Relaxed crystal structures

C6H6O8N4F4 (P21/c), relaxed in r2SCAN+rVV10:
{"group": "P2_1/c", "cell": {"a": 4.875, "b": 13.029, "c": 8.93, "beta": 105.24}, "sites": [["C", "4e", 0.0045, 0.0332, 0.2132], ["C", "4e", 0.1125, 0.0212, 0.0707], ["C", "4e", 0.1739, 0.1125, 0.4539], ["H", "4e", 0.0603, 0.0412, 0.7518], ["H", "4e", 0.172, 0.5874, 0.309], ["H", "4e", 0.3953, 0.6574, 0.9857], ["O", "4e", 0.0588, 0.6107, 0.0233], ["O", "4e", 0.2418, 0.0723, 0.3306], ["O", "4e", 0.2296, 0.2021, 0.7397], ["O", "4e", 0.3439, 0.7503, 0.7602], ["N", "4e", 0.4198, 0.1544, 0.5481], ["N", "4e", 0.4323, 0.2058, 0.685], ["F", "4e", 0.2043, 0.1128, 0.029], ["F", "4e", 0.3399, 0.544, 0.6007]]}

K2Ca2(CO3)3 (R3), relaxed in r2SCAN+rVV10:
{"group": "R3", "cell": {"a": 12.925, "c": 8.549}, "sites": [["K", "3a", 0, 0, 0], ["K", "9b", 0.0176, 0.436, 0.7532], ["Ca", "3a", 0, 0, 0.4225], ["Ca", "9b", 0.0614, 0.603, 0.3036], ["C", "9b", 0.1405, 0.6677, 0.9248], ["C", "9b", 0.1942, 0.4742, 0.4121], ["O", "9b", 0.0055, 0.7288, 0.169], ["O", "9b", 0.0366, 0.2416, 0.7791], ["O", "9b", 0.0745, 0.8544, 0.3709], ["O", "9b", 0.1609, 0.0648, 0.606], ["O", "9b", 0.1632, 0.0834, 0.2335], ["O", "9b", 0.2004, 0.7433, 0.5151]]}

Cs2Ba2(CO3)3 (I213), relaxed in r2SCAN+rVV10:
{"group": "I2_13", "cell": {"a": 10.279}, "sites": [["Cs", "8a", 0.0602, 0.0602, 0.0602], ["Ba", "8a", 0.2889, 0.2889, 0.2889], ["C", "12b", 0.4119, 0, 0.25], ["O", "12b", 0.2855, 0, 0.25], ["O", "24c", 0.0264, 0.1069, 0.7698]]}

Na3Y(CO3)3 (Ama2), relaxed in r2SCAN+rVV10:
{"group": "Ama2", "cell": {"a": 9.826, "b": 10.848, "c": 6.968}, "sites": [["Na", "4a", 0, 0, 0], ["Na", "4b", 0.25, 0.018, 0.3142], ["Na", "4b", 0.25, 0.2962, 0.4299], ["Y", "4b", 0.25, 0.2275, 0.9279], ["C", "4b", 0.25, 0.0121, 0.7025], ["C", "8c", 0.0015, 0.2926, 0.7549], ["O", "4b", 0.25, 0.0109, 0.8902], ["O", "4b", 0.25, 0.1177, 0.6201], ["O", "4b", 0.25, 0.4113, 0.1081], ["O", "8c", 0.0133, 0.1897, 0.842], ["O", "8c", 0.1101, 0.3583, 0.7312], ["O", "8c", 0.1143, 0.168, 0.1964]]}

Cs2Sr2(CO3)3 (I213), relaxed in r2SCAN+rVV10:
{"group": "I2_13", "cell": {"a": 9.98}, "sites": [["Cs", "8a", 0.3049, 0.3049, 0.3049], ["Sr", "8a", 0.0446, 0.0446, 0.0446], ["C", "12b", 0.3432, 0, 0.25], ["O", "12b", 0.4729, 0, 0.25], ["O", "24c", -0.0017, 0.3621, 0.2799]]}
